Relaxed surfaces of Mn3Fe3Ga2 (P-4m2)

Miller indices refer to the conventional cell with roughly a = 3.8 Å, c = 7.2 Å. A slab's termination, or an adsorbate's site, needn't be the most stable one. Unless it was free, the lattice is the bulk crystal's, which may come from another functional.

A (001) slab (6 Fe, 4 Ga and 6 Mn atoms, net moment 13.1 μB), relaxed in r2SCAN with the first 8 atoms held:
16
Lattice="3.6798 0 0 0 3.6798 0 0 0 27.8196" pbc="T T F"
Ga 1.84 0 10.998
Mn 0 1.84 11.076
Mn 0 0 12.965
Fe 1.84 1.84 12.965
Mn 1.84 0 14.854
Ga 0 1.84 14.932
Fe 0 0 16.822
Fe 1.84 1.84 16.822
Mn 1.84 0 7.021
Ga 0 1.84 7.281
Fe 0 0 9.119
Fe 1.84 1.84 9.121
Ga 1.84 0 18.698
Mn 0 1.84 18.794
Fe 1.84 1.84 20.625
Mn 0 0 20.804

A (113) slab (18 Fe, 12 Ga and 18 Mn atoms, net moment 41.2 μB), relaxed in r2SCAN with the first 20 atoms held:
48
Lattice="5.204 0 0 2.602 10.9748 0 0 0 24.8239" pbc="T T F"
Mn 3.903 5.825 10.313
Ga 6.505 5.88 10.368
Fe 2.602 8.134 10.798
Fe 5.204 8.134 10.798
Ga 6.505 10.388 11.228
Mn 3.903 10.443 11.283
Fe 2.602 1.721 11.713
Mn 5.204 1.721 11.713
Mn 1.301 3.975 12.142
Ga 3.903 4.029 12.197
Fe 2.602 6.283 12.627
Fe 5.204 6.283 12.627
Ga 3.903 8.538 13.057
Mn 6.505 8.592 13.112
Fe 2.602 10.845 13.542
Mn 5.204 10.845 13.542
Mn 3.903 2.124 13.971
Ga 1.301 2.178 14.026
Fe 2.602 4.433 14.456
Fe 5.204 4.433 14.456
Fe 5.356 0.823 7.286
Fe 2.699 0.893 7.396
Mn 1.321 3.149 7.515
Ga 3.929 3.122 7.468
Mn 5.174 5.403 7.972
Fe 2.604 5.403 8.084
Mn 6.479 7.735 8.315
Ga 3.872 7.795 8.453
Fe 2.547 9.972 9.003
Fe 5.181 9.965 9.025
Ga 1.328 1.282 9.473
Mn 3.943 1.308 9.45
Mn 2.632 3.556 9.871
Fe 5.218 3.574 9.881
Mn 3.908 6.723 14.932
Ga 6.505 6.665 14.889
Mn 2.603 9.023 15.367
Fe 5.195 9.018 15.387
Ga 3.911 0.358 15.897
Mn 1.307 0.268 16.032
Fe 2.565 2.61 16.154
Fe 5.247 2.608 16.154
Ga 3.897 4.721 16.795
Mn 1.304 4.773 16.924
Fe 2.606 7.084 17.136
Mn 5.191 7.061 17.228
Ga 3.873 9.193 17.714
Mn 6.487 9.355 17.665
